Relaxed structures from a DFT study of a Ga dangling bond (backed by two As and one O) near the interface of Al2O3 on cation-terminated In0.5Ga0.5As(001)

They can include metastable forms and reference structures, such as a clean host or a free molecule. Learned potentials proposed many of the starting structures, and made any amorphous part.

A reaction's end (Al58As48Ga28H3In28O98, charge +1), relaxed in r2SCAN:
263
Lattice="11.849 0 0 0 11.7451 0 0.4268 0.5867 31.418" pbc="T T T"
In 6.54 5.634 0.024
In 0.489 0.098 0.076
Ga 9.107 3.131 0.105
O 7.902 10.592 0.144
Ga 2.686 3.313 0.252
In 11.443 6.609 0.285
In 6.153 0.059 0.464
Ga 2.934 9.16 0.865
Ga 8.999 9.275 0.869
As 4.4 4.752 1.521
As 7.664 1.815 1.664
As 10.271 4.713 1.666
As 1.701 1.672 1.833
As 1.564 7.47 1.84
As 7.55 7.473 1.753
As 10.571 10.785 1.898
As 4.44 10.634 2.01
In 0.07 3.228 3.124
In 5.943 3.279 3.08
Ga 9.042 0.378 3.231
Ga 3.124 6.091 3.199
Ga 8.902 6.081 3.249
In 6.021 8.974 3.29
In 0.108 9.123 3.328
Ga 3.029 0.358 3.4
As 1.706 4.648 4.641
As 7.655 10.556 4.63
As 4.48 1.815 4.723
As 10.328 1.856 4.72
As 7.537 4.643 4.699
As 4.353 7.608 4.738
As 10.313 7.586 4.679
As 1.707 10.564 4.802
In 6.056 0.265 6.135
In 0.114 6.146 6.119
Ga 8.978 9.093 6.133
In 11.908 0.33 6.165
Ga 3.059 3.235 6.161
Ga 8.941 3.247 6.187
In 5.996 6.155 6.172
Ga 3.049 9.101 6.233
As 1.687 1.778 7.634
As 7.606 1.752 7.649
As 4.399 4.697 7.647
As 10.337 4.712 7.622
As 1.667 7.624 7.648
As 7.599 7.652 7.62
As 4.437 10.584 7.645
As 10.322 10.57 7.615
Ga 3.051 0.307 9.088
Ga 8.976 0.285 9.094
In 6.007 3.234 9.103
In 11.927 3.24 9.098
Ga 3.04 6.165 9.091
Ga 8.977 6.188 9.071
In 6.008 9.105 9.115
In 11.909 9.108 9.091
As 1.656 10.592 10.548
As 4.402 1.779 10.574
As 10.337 1.758 10.57
As 1.661 4.737 10.565
As 7.61 4.736 10.555
As 4.411 7.608 10.57
As 10.336 7.622 10.577
As 7.612 10.571 10.575
In 6.046 0.342 12.021
Ga 3.03 3.276 11.995
Ga 8.982 3.267 11.996
Ga 3.002 9.08 11.96
Ga 8.96 9.077 12.016
In 11.935 0.31 12.059
In 6.025 6.177 12.073
In 11.935 6.18 12.079
As 4.386 10.55 13.352
As 1.649 1.88 13.486
As 7.619 1.863 13.488
As 4.397 4.699 13.516
As 10.356 4.673 13.544
As 1.669 7.676 13.549
As 10.301 10.546 13.478
As 7.642 7.627 13.567
Ga 3.081 0.341 14.726
Ga 8.978 0.343 14.872
In 5.976 9.176 14.876
In 5.968 3.238 15.019
Ga 8.989 6.086 15.027
Ga 3.033 6.162 14.965
In 11.828 9.078 15.007
In 11.932 3.273 15.115
As 1.628 10.758 16.184
As 4.486 1.522 16.339
As 7.433 10.827 16.285
As 4.509 7.604 16.384
As 10.368 1.617 16.489
As 7.654 4.582 16.549
As 1.732 4.769 16.566
As 10.323 7.556 16.586
Ga 2.956 9.151 17.382
Ga 8.725 9.195 17.477
Ga 3.057 2.933 17.659
In 6.421 6.489 17.801
In 0.399 0.481 17.993
Ga 8.897 2.86 17.997
O 1.566 8.124 18.123
In 0.378 6.452 18.161
In 6.103 0.441 18.272
O 7.402 8.198 18.397
O 1.629 2.088 18.62
O 7.886 1.55 18.938
O 4.349 3.335 18.955
H 9.745 3.75 18.993
O 2.875 10.087 19.085
O 8.766 10.215 19.11
H 11.502 4.21 19.504
O 3.319 5.973 19.507
O 4.374 0.728 19.603
Al 1.42 9.092 19.57
O 5.771 10.281 19.691
O 0.564 4.466 19.762
Al 4.584 4.847 19.788
O 6.052 5.865 19.786
Al 7.256 9.32 19.777
O 11.549 9.329 19.825
O 11.693 11.762 19.958
Al 10.218 10.638 20.122
Al 1.197 2.763 20.171
Al 4.101 10.819 20.162
O 11.757 6.884 20.376
Al 4.434 2.257 20.584
Al 8.039 1.479 20.758
O 6.307 2.218 20.908
O 11.454 2.473 20.855
O 2.263 8.319 20.921
Al 3.092 6.807 20.975
O 9.599 0.473 21.127
O 2.64 2.931 21.106
O 7.213 8.213 21.199
Al 0.442 5.51 21.27
Al 11.037 8.315 21.298
O 4.773 4.03 21.38
Al 6.206 6.724 21.365
O 9.618 9.496 21.364
O 8.593 3.093 21.523
Al 11.429 0.812 21.666
O 3.22 10.609 21.794
Al 6.734 3.694 21.932
O 2.101 5.624 21.927
O 7.369 11.931 21.927
Al 10.298 3.261 22.015
O 4.543 6.913 21.97
O 4.334 1.188 22.173
O 10.966 4.891 22.247
O 1.282 0.938 22.367
Al 3.1 4.081 22.448
O 6.936 5.446 22.363
O 9.943 7.366 22.447
Al 8.537 8.533 22.481
O 0.359 9.013 22.506
Al 2.179 9.234 22.46
Al 6.01 1.08 22.633
Al 8.995 11.495 22.823
Al 2.9 12.089 22.822
O 10.891 11.407 23.026
O 11.046 2.29 23.281
O 6.539 2.691 23.375
Al 10.284 6.033 23.523
O 1.638 3.737 23.609
O 2.899 8.081 23.621
O 8.597 9.948 23.649
O 4.187 4.75 23.704
Al 1.081 2.043 23.816
Al 3.851 6.562 23.83
O 7.662 7.676 23.823
Al 11.823 10.18 23.811
O 8.867 1.165 23.961
O 1.809 10.314 24.046
Al 7.256 5.996 24.063
O 8.954 5.155 24.236
O 2.82 1.263 24.362
O 11.784 6.341 24.438
O 6.202 12.192 24.384
Al 7.356 1.768 24.62
Al 1.214 5.095 24.743
O 5.351 6.831 24.701
Al 10.34 1.664 24.938
Al 8.216 8.926 25.088
Al 2.429 8.967 25.09
Al 5.064 4.577 25.246
O 2.66 5.941 25.248
O 11.046 9.53 25.24
O 12.124 1.429 25.252
O 6.812 4.762 25.253
O 6.398 9.533 25.379
O 9.515 7.53 25.541
Al 8.558 4.13 25.719
Al 11.438 7.748 25.716
O 10.268 3.35 25.792
Al 3.715 1.42 25.897
Al 5.436 8.157 25.895
Al 6.11 11.205 25.863
O 4.655 2.975 25.968
O 7.86 2.508 26.08
O 1.276 8.3 26.209
O 3.76 8.738 26.199
O 1.073 4.282 26.316
O 9.772 12.224 26.284
O 4.596 11.763 26.54
O 8.625 9.675 26.688
Al 10.315 10.487 26.71
Al 0.766 1.025 26.863
O 4.562 5.328 26.884
Al 2.653 5.087 27.033
O 2.422 1.464 27.136
Al 11.451 3.651 27.105
O 11.173 6.544 27.06
Al 9.407 6.633 27.061
O 6.606 7.451 27.071
O 12.122 11.149 27.069
O 6.974 12.035 27.208
O 8.743 5.029 27.26
Al 8.484 1.261 27.389
Al 2.629 8.079 27.595
Al 4.889 3.634 27.747
O 11.57 2.05 27.878
O 1.946 6.437 27.984
Al 7.652 8.821 28.033
Al 5.63 6.311 28.118
O 3.139 3.789 28.214
O 10.841 9.432 28.217
O 4.197 7.537 28.39
O 6.065 9.692 28.417
Al 5.443 12.069 28.368
O 4.944 2.06 28.472
O 8.814 2.651 28.548
O 6.29 4.595 28.474
Al 12.137 6.191 28.466
O 8.887 7.451 28.465
Al 12.234 10.391 28.631
Al 8.035 4.205 28.732
O 11.78 4.478 28.696
O 1.984 9.501 28.687
Al 3.111 1.929 28.772
O 9.263 12.034 28.831
Al 10.591 1.389 29.247
O 3.735 11.877 29.152
Al 5.213 8.546 29.424
Al 10.006 8.46 29.47
O 8.446 9.486 29.52
O 6.213 7.1 29.734
O 11.452 7.173 29.689
O 11.778 11.752 29.727
Al 3.043 10.449 29.769
Al 8.104 11.145 29.806
O 6.541 11.997 29.84
O 1.742 2.114 29.921
Al 0.661 3.521 30.037
O 8.342 4.745 30.44
O 10.911 2.665 30.577
O 4.199 9.355 30.585
H 4.148 3.247 30.697
O 1.513 4.645 31.071
O 10.472 8.81 31.186
O 2.153 10.758 31.251

A reaction's end (Al58As48Ga28H3In28O98, charge +1), relaxed in r2SCAN:
263
Lattice="11.849 0 0 0 11.7451 0 0.4268 0.5867 31.418" pbc="T T T"
In 6.543 5.633 0.023
In 0.476 0.113 0.063
Ga 9.111 3.136 0.105
O 7.902 10.603 0.133
Ga 2.676 3.313 0.243
In 11.445 6.612 0.278
In 6.154 0.066 0.458
Ga 2.928 9.175 0.865
Ga 8.996 9.283 0.856
As 4.402 4.745 1.52
As 7.668 1.815 1.666
As 10.277 4.716 1.666
As 1.7 1.67 1.83
As 1.567 7.472 1.836
As 7.556 7.473 1.751
As 10.57 10.785 1.894
As 4.446 10.636 2.011
In 0.073 3.226 3.122
In 5.945 3.276 3.08
Ga 9.043 0.374 3.23
Ga 3.129 6.089 3.192
Ga 8.907 6.08 3.247
In 6.023 8.97 3.285
In 0.107 9.121 3.322
Ga 3.03 0.356 3.397
As 1.714 4.642 4.639
As 7.66 10.547 4.631
As 4.485 1.807 4.724
As 10.334 1.849 4.72
As 7.545 4.636 4.699
As 4.359 7.6 4.738
As 10.32 7.579 4.682
As 1.712 10.555 4.8
In 6.061 0.253 6.132
In 0.123 6.135 6.117
Ga 8.984 9.083 6.133
In 11.914 0.32 6.163
Ga 3.064 3.226 6.16
Ga 8.948 3.237 6.186
In 6.002 6.146 6.17
Ga 3.054 9.089 6.231
As 7.616 1.735 7.65
As 1.696 1.764 7.635
As 4.409 4.684 7.648
As 10.351 4.697 7.623
As 7.609 7.637 7.623
As 4.446 10.568 7.646
As 10.331 10.556 7.618
As 1.677 7.607 7.651
Ga 3.059 0.288 9.085
Ga 8.984 0.268 9.097
In 6.016 3.217 9.099
In 11.935 3.22 9.102
Ga 3.052 6.147 9.095
Ga 8.993 6.173 9.069
In 6.016 9.087 9.116
In 11.916 9.088 9.089
As 7.631 4.711 10.549
As 1.669 10.566 10.546
As 10.35 1.732 10.58
As 4.415 1.756 10.572
As 1.673 4.716 10.57
As 4.426 7.586 10.578
As 10.346 7.605 10.585
As 7.625 10.547 10.582
In 6.053 0.315 12.02
Ga 3.04 3.245 11.991
Ga 8.997 3.248 11.999
Ga 3.01 9.056 11.962
Ga 8.968 9.055 12.032
In 11.943 0.268 12.063
In 6.06 6.157 12.065
In 11.951 6.165 12.083
As 4.398 10.521 13.355
As 1.66 1.836 13.48
As 7.642 1.828 13.49
As 4.424 4.677 13.491
As 10.328 10.498 13.506
As 10.366 4.658 13.55
As 7.661 7.595 13.59
As 1.675 7.667 13.56
Ga 3.076 0.29 14.733
Ga 8.988 0.295 14.875
Ga 3.061 6.141 14.932
In 5.998 9.162 14.882
In 5.952 3.18 14.989
In 11.96 3.26 15.091
Ga 9.072 6.111 15.062
In 11.805 8.995 15.076
As 1.613 10.72 16.196
As 4.489 1.475 16.337
As 7.47 10.777 16.312
As 4.499 7.601 16.373
As 10.457 1.553 16.505
As 7.615 4.592 16.536
As 1.792 4.729 16.496
As 10.397 7.452 16.717
Ga 2.905 9.091 17.418
Ga 8.772 9.133 17.515
Ga 3.083 2.929 17.638
Ga 8.627 2.608 17.651
In 6.367 6.499 17.832
In 0.524 0.441 18.092
O 1.543 8.032 18.155
In 6.024 0.344 18.279
In 0.557 6.206 18.324
O 7.392 8.186 18.406
O 1.637 2.144 18.597
O 7.841 1.513 18.896
O 4.354 3.347 18.946
H 9.589 4.542 19.049
O 2.799 10.066 19.095
O 8.755 10.202 19.127
H 10.226 4.159 19.158
O 3.385 6.038 19.515
O 4.325 0.711 19.604
Al 1.359 8.998 19.602
O 5.724 10.26 19.67
O 0.75 4.637 19.778
Al 4.593 4.85 19.799
O 6.086 5.845 19.805
Al 7.239 9.324 19.776
O 11.503 9.35 19.82
O 11.7 11.772 19.994
Al 1.18 2.969 20.09
Al 10.211 10.666 20.139
Al 4.037 10.8 20.167
O 11.835 6.981 20.47
Al 4.403 2.257 20.583
Al 8.038 1.491 20.745
O 11.469 2.527 20.796
O 6.306 2.215 20.878
O 2.3 8.341 20.948
Al 3.128 6.831 21.007
O 9.598 0.511 21.103
O 2.632 2.946 21.097
O 7.217 8.232 21.202
Al 0.492 5.534 21.266
Al 11.027 8.356 21.336
O 4.787 4.031 21.379
Al 6.227 6.733 21.379
O 9.61 9.558 21.413
O 8.604 3.123 21.45
Al 11.446 0.878 21.662
O 3.218 10.628 21.812
Al 6.722 3.703 21.903
O 7.37 11.928 21.9
Al 10.32 3.306 21.952
O 2.157 5.674 21.997
O 4.58 6.942 21.992
O 4.339 1.202 22.17
O 10.986 4.927 22.236
O 1.284 0.946 22.387
O 6.957 5.447 22.359
Al 3.097 4.09 22.452
O 9.923 7.401 22.461
Al 8.522 8.565 22.501
O 0.363 9.067 22.513
Al 2.181 9.257 22.48
Al 6.017 1.083 22.616
Al 9.003 11.497 22.806
Al 2.903 12.117 22.827
O 10.885 11.447 23.026
O 11.042 2.308 23.229
O 6.56 2.695 23.344
Al 10.302 6.049 23.502
O 1.628 3.759 23.609
O 2.905 8.106 23.639
O 4.192 4.755 23.702
O 8.573 9.972 23.672
Al 1.087 2.066 23.806
Al 3.831 6.565 23.823
O 7.634 7.689 23.828
Al 11.829 10.23 23.82
O 8.861 1.181 23.935
Al 7.295 5.992 24.052
O 1.815 10.341 24.069
O 8.976 5.175 24.233
O 6.203 0.459 24.371
O 2.83 1.301 24.36
O 11.785 6.37 24.438
Al 7.357 1.783 24.605
Al 1.209 5.116 24.74
O 5.316 6.812 24.736
Al 10.338 1.673 24.899
Al 8.198 8.94 25.101
Al 2.428 8.99 25.106
O 12.117 1.445 25.23
O 6.828 4.779 25.249
O 11.042 9.554 25.235
Al 5.068 4.646 25.251
O 2.66 5.946 25.256
O 6.379 9.541 25.389
O 9.499 7.556 25.548
Al 8.567 4.139 25.711
Al 11.431 7.773 25.713
O 10.269 3.355 25.77
Al 3.721 1.461 25.893
Al 5.422 8.159 25.904
Al 6.101 11.221 25.852
O 4.66 3.02 25.966
O 7.86 2.518 26.07
O 1.27 8.317 26.218
O 3.754 8.756 26.221
O 9.768 0.492 26.261
O 1.063 4.3 26.313
O 4.593 11.794 26.532
O 8.614 9.693 26.697
Al 10.306 10.503 26.704
Al 0.762 1.044 26.844
O 4.56 5.354 26.909
Al 2.648 5.101 27.031
O 2.417 1.486 27.125
Al 11.442 3.663 27.092
Al 9.402 6.646 27.059
O 11.166 6.562 27.053
O 6.598 7.466 27.084
O 12.116 11.17 27.064
O 6.968 12.047 27.201
O 8.756 5.032 27.257
Al 8.483 1.266 27.367
Al 2.624 8.093 27.606
Al 4.888 3.655 27.743
O 11.567 2.064 27.866
O 1.942 6.449 27.987
Al 7.649 8.83 28.039
Al 5.626 6.326 28.134
O 3.134 3.803 28.213
O 10.839 9.444 28.212
O 4.19 7.554 28.41
O 6.07 9.707 28.436
Al 5.439 12.09 28.359
O 4.939 2.079 28.467
O 8.833 2.654 28.54
O 6.298 4.606 28.477
Al 12.131 6.202 28.456
O 8.884 7.457 28.468
Al 12.227 10.411 28.625
Al 8.043 4.21 28.726
O 11.771 4.49 28.689
O 1.976 9.52 28.693
Al 3.106 1.945 28.762
O 9.258 12.035 28.809
O 3.732 11.893 29.146
Al 10.57 1.412 29.228
Al 5.211 8.562 29.435
Al 10.008 8.469 29.466
O 8.449 9.493 29.526
O 6.208 7.112 29.748
O 11.449 7.179 29.685
O 11.763 11.77 29.721
Al 3.039 10.468 29.768
Al 8.098 11.153 29.792
O 6.541 12.019 29.833
O 1.74 2.127 29.918
Al 0.655 3.532 30.025
O 8.347 4.745 30.439
O 10.907 2.675 30.573
O 4.195 9.376 30.591
H 4.146 3.256 30.692
O 1.504 4.651 31.071
O 10.475 8.816 31.184
O 2.151 10.777 31.253

A reaction's end (Al58As48Ga28H3In28O98, charge +1), relaxed in HSE06:
263
Lattice="11.849 0 0 0 11.7451 0 0.4268 0.5867 31.418" pbc="T T T"
In 6.517 5.651 0.037
In 0.508 0.095 0.102
Ga 9.085 3.135 0.085
O 7.889 10.587 0.135
Ga 2.682 3.306 0.251
In 11.417 6.613 0.284
In 6.153 0.047 0.472
Ga 2.935 9.16 0.856
Ga 8.979 9.268 0.86
As 4.406 4.733 1.524
As 7.658 1.807 1.661
As 10.267 4.702 1.658
As 1.7 1.673 1.844
As 1.553 7.468 1.826
As 7.54 7.464 1.766
As 10.568 10.767 1.891
As 4.446 10.62 2.018
In 0.059 3.22 3.126
In 5.945 3.263 3.084
Ga 9.04 0.367 3.225
Ga 3.114 6.08 3.187
Ga 8.903 6.068 3.25
In 6.016 8.96 3.303
In 0.103 9.11 3.326
Ga 3.03 0.344 3.404
As 1.699 4.635 4.634
As 7.653 10.542 4.628
As 4.486 1.799 4.723
As 10.33 1.838 4.717
As 7.534 4.627 4.697
As 4.35 7.585 4.735
As 10.319 7.569 4.679
As 1.7 10.547 4.798
In 6.056 0.245 6.133
In 0.113 6.125 6.118
Ga 8.977 9.074 6.131
In 11.906 0.31 6.162
Ga 3.054 3.218 6.156
Ga 8.937 3.227 6.186
In 5.992 6.133 6.169
Ga 3.045 9.078 6.23
As 7.602 1.728 7.646
As 1.681 1.756 7.626
As 4.401 4.674 7.642
As 10.342 4.688 7.616
As 1.661 7.599 7.646
As 7.594 7.628 7.613
As 10.326 10.548 7.612
As 4.441 10.558 7.636
Ga 3.049 0.279 9.078
Ga 8.974 0.26 9.093
In 6.002 3.207 9.098
In 11.921 3.21 9.093
Ga 3.04 6.138 9.09
Ga 8.98 6.164 9.064
In 6.006 9.078 9.107
In 11.905 9.08 9.086
As 7.613 4.701 10.54
As 1.654 10.56 10.536
As 4.403 1.745 10.564
As 10.345 1.722 10.569
As 1.65 4.706 10.556
As 4.419 7.579 10.564
As 10.336 7.599 10.574
As 7.607 10.541 10.569
Ga 3 9.049 11.95
In 6.04 0.306 12.011
Ga 3.016 3.234 11.98
Ga 8.983 3.235 11.989
Ga 8.955 9.053 12.022
In 11.932 0.26 12.058
In 6.044 6.149 12.054
In 11.934 6.155 12.07
As 4.388 10.515 13.346
As 1.639 1.827 13.48
As 7.619 1.817 13.475
As 4.403 4.667 13.465
As 10.351 4.653 13.529
As 1.658 7.658 13.537
As 10.312 10.502 13.496
As 7.642 7.594 13.567
Ga 3.059 0.276 14.732
Ga 8.982 0.31 14.878
Ga 3.051 6.136 14.909
In 5.974 9.143 14.867
In 5.945 3.194 14.962
Ga 9.02 6.081 15.041
In 11.802 9.002 15.043
In 11.915 3.237 15.08
As 1.592 10.713 16.201
As 4.503 1.47 16.312
As 7.466 10.745 16.288
As 4.49 7.581 16.366
As 10.349 1.62 16.502
As 7.601 4.558 16.483
As 1.765 4.717 16.465
As 10.399 7.433 16.663
Ga 2.898 9.078 17.403
Ga 8.774 9.096 17.479
Ga 3.065 2.911 17.584
In 6.406 6.462 17.766
Ga 8.781 2.837 17.943
In 0.409 0.506 17.983
In 6.089 0.353 18.218
O 1.53 8.03 18.153
In 0.532 6.204 18.282
O 7.403 8.144 18.381
O 1.629 2.126 18.558
O 7.787 1.525 18.939
O 4.305 3.341 18.941
H 9.467 3.779 19.012
O 2.842 10.039 19.091
O 8.765 10.158 19.099
O 3.314 6.05 19.497
O 4.413 0.699 19.614
Al 1.379 9.008 19.588
Al 4.533 4.879 19.72
Al 7.248 9.286 19.735
O 5.756 10.234 19.658
O 0.715 4.622 19.763
O 6.025 5.857 19.769
O 11.535 9.357 19.85
O 11.654 11.771 19.911
Al 1.199 2.964 20.04
Al 10.2 10.634 20.11
Al 4.086 10.781 20.143
Al 4.37 2.248 20.543
H 8.854 3.659 20.544
O 11.82 6.979 20.452
Al 7.995 1.473 20.738
O 11.578 2.465 20.857
O 2.294 8.344 20.949
O 6.319 2.389 20.971
Al 3.102 6.829 20.997
O 9.581 0.481 21.104
O 2.603 2.894 21.094
Al 0.49 5.546 21.23
O 7.224 8.206 21.181
O 8.868 3.098 21.342
O 4.621 4.101 21.341
Al 6.203 6.739 21.333
Al 11.046 8.353 21.335
O 9.613 9.527 21.387
Al 11.496 0.784 21.594
O 3.261 10.628 21.807
O 7.349 11.984 21.913
Al 10.545 3.281 22.019
O 2.138 5.666 21.995
O 4.562 6.936 21.971
Al 6.213 3.814 22.117
O 4.35 1.239 22.173
O 11.033 4.939 22.262
O 1.291 0.885 22.414
Al 3.024 4.079 22.441
O 6.873 5.448 22.372
O 9.935 7.394 22.465
Al 8.53 8.556 22.48
O 0.378 9.054 22.524
Al 2.199 9.261 22.474
Al 6.011 1.099 22.662
Al 9.027 11.51 22.794
Al 2.928 12.109 22.822
O 10.905 11.43 22.993
O 11.097 2.323 23.33
O 6.531 2.705 23.418
Al 10.307 6.063 23.527
O 1.636 3.728 23.622
O 2.92 8.09 23.623
O 8.577 9.978 23.64
O 4.253 4.713 23.651
Al 1.099 2.02 23.83
Al 3.848 6.551 23.781
O 7.641 7.697 23.819
Al 11.849 10.226 23.814
O 8.895 1.205 23.921
Al 7.288 6.007 24.06
O 1.836 10.321 24.064
O 8.967 5.182 24.229
O 2.848 1.281 24.368
O 6.237 12.195 24.389
O 11.794 6.362 24.459
Al 7.391 1.767 24.623
Al 1.214 5.101 24.738
O 5.318 6.799 24.722
Al 10.351 1.694 24.952
Al 2.441 8.965 25.088
Al 8.212 8.953 25.08
O 6.816 4.791 25.248
O 2.701 5.892 25.206
O 11.06 9.566 25.237
O 12.133 1.432 25.27
Al 5.049 4.683 25.272
O 6.389 9.545 25.386
O 9.516 7.561 25.532
Al 8.564 4.158 25.725
Al 11.442 7.779 25.717
O 10.277 3.38 25.807
Al 3.73 1.475 25.91
Al 5.432 8.158 25.892
Al 6.124 11.221 25.882
O 4.635 3.054 25.979
O 7.884 2.53 26.06
O 1.286 8.309 26.206
O 3.764 8.744 26.204
O 9.766 0.508 26.283
O 1.071 4.312 26.319
O 4.62 11.82 26.542
O 8.628 9.704 26.672
Al 10.32 10.514 26.704
Al 0.779 1.046 26.877
O 4.546 5.381 26.92
Al 2.649 5.098 27.037
O 2.43 1.492 27.141
Al 11.458 3.671 27.115
O 11.166 6.581 27.062
Al 9.404 6.668 27.054
O 6.595 7.474 27.078
O 12.119 11.178 27.081
O 6.99 12.065 27.217
O 8.731 5.07 27.256
Al 8.491 1.31 27.403
Al 2.639 8.101 27.6
Al 4.877 3.679 27.755
O 11.576 2.069 27.886
O 1.948 6.46 27.969
Al 7.657 8.855 28.023
Al 5.619 6.354 28.143
O 3.13 3.816 28.225
O 10.849 9.454 28.208
O 4.193 7.575 28.413
O 6.08 9.717 28.416
Al 5.454 12.123 28.37
O 4.942 2.103 28.471
O 8.735 2.701 28.536
O 6.267 4.644 28.487
Al 12.14 6.215 28.458
O 8.884 7.485 28.457
Al 0.398 10.398 28.626
Al 8.006 4.255 28.733
O 11.788 4.502 28.697
O 1.999 9.531 28.681
Al 3.114 1.959 28.78
O 9.28 12.093 28.85
O 3.75 11.909 29.148
Al 10.657 1.365 29.269
Al 5.225 8.583 29.425
Al 10.009 8.484 29.458
O 8.467 9.533 29.49
O 11.469 7.2 29.684
O 11.809 11.745 29.741
O 6.209 7.135 29.752
Al 3.059 10.482 29.762
Al 8.108 11.183 29.795
O 6.547 12.034 29.843
O 1.733 2.121 29.918
Al 0.659 3.531 30.038
O 8.32 4.775 30.448
O 10.904 2.676 30.563
O 4.211 9.39 30.58
H 4.139 3.226 30.691
O 1.513 4.639 31.077
O 10.444 8.796 31.182
O 2.173 10.776 31.245
